Relaxed structures from a DFT study of the gas-phase abstraction SiH2(CH3)2 + OH → SiH2(CH2)(CH3) + H2O

They can include metastable forms and fragments. Learned potentials proposed many of the starting structures.

A free molecule (2 C, 7 H and 1 Si atoms, doublet), relaxed in ωB97X-D3(BJ):
10
pbc="F F F"
C -1.514 0.109 0.798
H -1.988 0.157 1.784
H -2.186 0.316 -0.043
Si 0.255 -0.358 0.559
H 1.067 0.202 1.677
H 0.407 -1.843 0.618
C 0.891 0.259 -1.088
H 0.293 -0.157 -1.915
H 0.836 1.357 -1.146
H 1.939 -0.042 -1.243
